Relaxed crystal structures

Mn3Ga2Al2 (C2/m), relaxed in r2SCAN:
{"group": "C2/m", "cell": {"a": 8.371, "b": 3.798, "c": 6.344, "beta": 101.2}, "sites": [["Mn", "2a", 0, 0, 0], ["Mn", "4i", 0.4227, 0, 0.2854], ["Ga", "4i", 0.2897, 0, 0.8614], ["Al", "4i", 0.1366, 0, 0.4236]]}

Mn4FeGa (Cm), relaxed in r2SCAN:
{"group": "Cm", "cell": {"a": 8.802, "b": 3.604, "c": 5.521, "beta": 110.06}, "sites": [["Ga", "2a", 0, 0, 0], ["Mn", "2a", 0.0063, 0, 0.5171], ["Mn", "2a", 0.3335, 0, 0.1696], ["Fe", "2a", 0.3411, 0, 0.6561], ["Mn", "2a", 0.6641, 0, 0.3436], ["Mn", "2a", 0.6781, 0, 0.8407]]}
